Relaxed surfaces of Nd2Cu2Cd (P4/mbm)

Miller indices refer to the conventional cell with roughly a = 7.7 Å, c = 3.9 Å. A slab's termination, or an adsorbate's site, needn't be the most stable one. Unless it was free, the lattice is the bulk crystal's, which may come from another functional.

A (201) slab (6 Cd, 12 Cu and 12 Nd atoms), relaxed in RPBE:
30
Lattice="7.8793 0 0 0 11.0646 0 0 0 22.352" pbc="T T F"
Cu 4.968 4.635 7.9
Cu 6.851 10.168 7.9
Nd 5.288 1.662 8.169
Nd 6.531 7.195 8.169
Cd 7.846 4.004 8.532
Cd 3.973 9.536 8.532
Nd 1.434 0.862 8.896
Cu 2.959 3.448 8.902
Nd 2.506 6.394 8.896
Cu 0.98 8.98 8.902
Cu 6.957 1.897 10.506
Cu 4.862 7.43 10.506
Nd 5.31 4.458 10.768
Nd 6.509 9.99 10.768
Cd 3.94 1.285 11.176
Cd 0 6.817 11.176
Nd 1.37 3.644 11.584
Nd 2.57 9.177 11.584
Cu 0.923 0.672 11.846
Cu 3.017 6.205 11.846
Cu 6.899 4.654 13.45
Cu 4.92 10.186 13.45
Nd 6.446 1.708 13.456
Nd 5.373 7.24 13.456
Cd 3.906 4.098 13.82
Cd 0.033 9.631 13.82
Nd 2.591 0.907 14.183
Nd 1.349 6.44 14.183
Cu 1.028 3.467 14.452
Cu 2.912 8.999 14.452

A (201) slab with H added as an adsorbate (6 Cd, 12 Cu, 1 H and 12 Nd atoms), relaxed in RPBE with the first 16 atoms held:
31
Lattice="7.8793 0 0 0 11.0646 0 0 0 22.352" pbc="T T F"
Cu 4.968 4.635 6.65
Cu 6.851 10.168 6.65
Nd 5.288 1.662 6.919
Nd 6.531 7.195 6.919
Cd 7.846 4.004 7.282
Cd 3.973 9.536 7.282
Nd 1.434 0.862 7.646
Nd 2.506 6.394 7.646
Cu 2.959 3.448 7.652
Cu 0.98 8.98 7.652
Cu 6.957 1.897 9.256
Cu 4.862 7.43 9.256
Nd 5.31 4.458 9.518
Nd 6.509 9.99 9.518
Cd 3.94 1.285 9.926
Cd 0 6.817 9.926
Nd 1.35 3.648 10.323
Nd 2.547 9.172 10.335
Cu 0.931 0.686 10.593
Cu 3.005 6.203 10.585
Nd 6.47 1.747 12.186
Nd 5.386 7.283 12.232
Cu 4.907 10.216 12.173
Cu 6.837 4.72 12.395
Cd 3.906 4.099 12.543
Cd 0.042 9.67 12.562
Nd 2.584 0.914 12.941
Nd 1.314 6.432 12.98
Cu 1.061 3.456 13.173
Cu 2.903 9 13.19
H 6.939 6.079 13.482

A (201) slab with H added as an adsorbate (6 Cd, 12 Cu, 1 H and 12 Nd atoms), relaxed in RPBE with the first 16 atoms held:
31
Lattice="7.8793 0 0 0 11.0646 0 0 0 22.352" pbc="T T F"
Cu 4.968 4.635 6.65
Cu 6.851 10.168 6.65
Nd 5.288 1.662 6.919
Nd 6.531 7.195 6.919
Cd 7.846 4.004 7.282
Cd 3.973 9.536 7.282
Nd 1.434 0.862 7.646
Nd 2.506 6.394 7.646
Cu 2.959 3.448 7.652
Cu 0.98 8.98 7.652
Cu 6.957 1.897 9.256
Cu 4.862 7.43 9.256
Nd 5.31 4.458 9.518
Nd 6.509 9.99 9.518
Cd 3.94 1.285 9.926
Cd 0 6.817 9.926
Nd 1.393 3.635 10.343
Nd 2.562 9.193 10.336
Cu 0.925 0.677 10.609
Cu 3.007 6.226 10.58
Cu 6.911 4.683 12.135
Nd 5.369 7.228 12.196
Cu 4.929 10.153 12.153
Nd 6.367 1.744 12.281
Cd 3.923 4.12 12.607
Cd 0.028 9.659 12.573
Nd 1.353 6.437 12.935
Nd 2.669 0.951 13.015
Cu 1.009 3.456 13.176
Cu 2.903 9.009 13.192
H 4.529 2.115 13.619

A (201) slab with H added as an adsorbate (6 Cd, 12 Cu, 1 H and 12 Nd atoms), relaxed in RPBE with the first 16 atoms held:
31
Lattice="7.8793 0 0 0 11.0646 0 0 0 22.352" pbc="T T F"
Cu 4.968 4.635 6.65
Cu 6.851 10.168 6.65
Nd 5.288 1.662 6.919
Nd 6.531 7.195 6.919
Cd 7.846 4.004 7.282
Cd 3.973 9.536 7.282
Nd 1.434 0.862 7.646
Nd 2.506 6.394 7.646
Cu 2.959 3.448 7.652
Cu 0.98 8.98 7.652
Cu 6.957 1.897 9.256
Cu 4.862 7.43 9.256
Nd 5.31 4.458 9.518
Nd 6.509 9.99 9.518
Cd 3.94 1.285 9.926
Cd 0 6.817 9.926
Nd 1.368 3.638 10.327
Nd 2.587 9.17 10.345
Cu 0.928 0.674 10.619
Cu 3.022 6.17 10.56
Cu 4.897 10.226 12.133
Nd 6.456 1.741 12.191
Cu 6.925 4.708 12.154
Nd 5.32 7.282 12.212
Cd 0.019 9.625 12.525
Cd 3.907 4.119 12.574
Nd 1.405 6.499 12.928
Nd 2.602 0.901 13.058
Cu 1.037 3.508 13.192
Cu 2.888 9.135 13.387
H 2.685 10.252 14.604

A (201) slab with CH3 added as an adsorbate (1 C, 6 Cd, 12 Cu, 3 H and 12 Nd atoms), relaxed in RPBE with the first 16 atoms held:
34
Lattice="7.8793 0 0 0 11.0646 0 0 0 22.352" pbc="T T F"
Cu 4.968 4.635 6.65
Cu 6.851 10.168 6.65
Nd 5.288 1.662 6.919
Nd 6.531 7.195 6.919
Cd 7.846 4.004 7.282
Cd 3.973 9.536 7.282
Nd 1.434 0.862 7.646
Nd 2.506 6.394 7.646
Cu 2.959 3.448 7.652
Cu 0.98 8.98 7.652
Cu 6.957 1.897 9.256
Cu 4.862 7.43 9.256
Nd 5.31 4.458 9.518
Nd 6.509 9.99 9.518
Cd 3.94 1.285 9.926
Cd 0 6.817 9.926
Nd 1.37 3.656 10.348
Nd 2.571 9.176 10.326
Cu 0.929 0.676 10.602
Cu 3.033 6.199 10.594
Cu 6.984 4.627 12.145
Nd 6.477 1.682 12.221
Nd 5.383 7.209 12.196
Cu 4.926 10.172 12.2
Cd 3.917 4.056 12.535
Cd 0.043 9.547 12.515
Nd 1.359 6.356 12.919
Nd 2.525 0.931 13.027
Cu 2.904 8.981 13.174
Cu 0.929 3.319 13.387
H 0.646 0.946 15.049
C 1.059 1.979 15.014
H 2.064 1.934 15.493
H 0.442 2.553 15.725
